Relaxed structures from a DFT study of a free-standing (111) film of 5 cation layers cut from non-polar orthorhombic (Pbcn) HfO2; indexed on a 4.9 × 5.7 × 5.2 Å cell, at +3% biaxial strain, bare

They can include metastable forms, forms that only their symmetry keeps from distorting, and reference structures, such as a clean host or a free molecule. Many lattices were held, and may come from another functional. Learned potentials proposed many of the starting structures, and made any amorphous part.

A bulk crystal (HfO2), relaxed in r2SCAN+rVV10 with the lattice of the film's plane held:
{"group": "P-1", "cell": {"a": 4.956, "b": 5.259, "c": 5.786, "alpha": 92.03, "beta": 91.99, "gamma": 92.18}, "sites": [["Hf", "2i", 0.0123, 0.7495, 0.8261], ["Hf", "2i", 0.4993, 0.2552, 0.6787], ["O", "2i", 0.2211, 0.9263, 0.1179], ["O", "2i", 0.2272, 0.4242, 0.8943], ["O", "2i", 0.2742, 0.4177, 0.3957], ["O", "2i", 0.2806, 0.9161, 0.6112]]}

A film (20 Hf and 40 O atoms), relaxed in r2SCAN+rVV10:
60
Lattice="7.3623 0 0 -3.4591 6.9332 0 0 0 28.1" pbc="T T F"
O -1.014 6.592 6.976
O 1.742 6.306 7.332
O 4.113 4.394 7.384
O 0.07 3.847 7.874
Hf 2.207 4.474 7.916
Hf 3.827 0.667 7.954
O 2.236 2.264 8.046
Hf -1.602 5.142 8.171
Hf 0.281 1.826 8.507
O 5.553 1.838 8.77
O -2.966 6.77 9.03
O -0.155 6.441 9.446
O 2.415 4.678 9.875
O -2.123 4.431 10.159
O 0.311 2.425 10.384
Hf 5.5 2.52 10.763
Hf 3.896 5.99 10.835
O 3.524 1.983 10.966
O 5.704 0.315 11.2
Hf 1.969 3.288 11.369
Hf 0.252 6.695 11.397
O -1.844 6.812 11.8
O 0.51 4.778 12.027
O 3.349 4.562 12.313
O 5.906 2.738 12.789
O 1.362 2.49 13.165
O 3.721 0.491 13.372
Hf 1.643 0.562 13.789
O 6.987 0.042 13.931
Hf -0.094 4.02 13.863
Hf 5.407 1.334 14.237
O -1.674 5.312 14.169
Hf 3.669 4.792 14.311
O 1.592 4.863 14.728
O 3.952 2.864 14.935
O -0.593 2.616 15.311
O 1.964 0.792 15.787
O 4.802 0.576 16.073
O 3.698 5.476 16.3
Hf 3.344 2.066 16.731
Hf 1.601 5.592 16.703
O -0.392 5.039 16.9
O 1.788 3.371 17.134
Hf -0.188 2.834 17.337
Hf -2.042 6.297 17.265
O 5.001 2.929 17.716
O 0.073 0.923 17.941
O 2.898 0.676 18.225
O 2.009 5.845 18.655
O -2.543 5.517 19.069
O -0.241 3.516 19.33
Hf 5.031 3.528 19.594
Hf 6.915 0.211 19.929
O 3.076 3.089 20.054
Hf 1.485 4.686 20.146
Hf 3.105 0.879 20.184
O 5.243 1.506 20.225
O 1.2 0.96 20.715
O 0.112 5.981 20.769
O 2.869 5.694 21.124
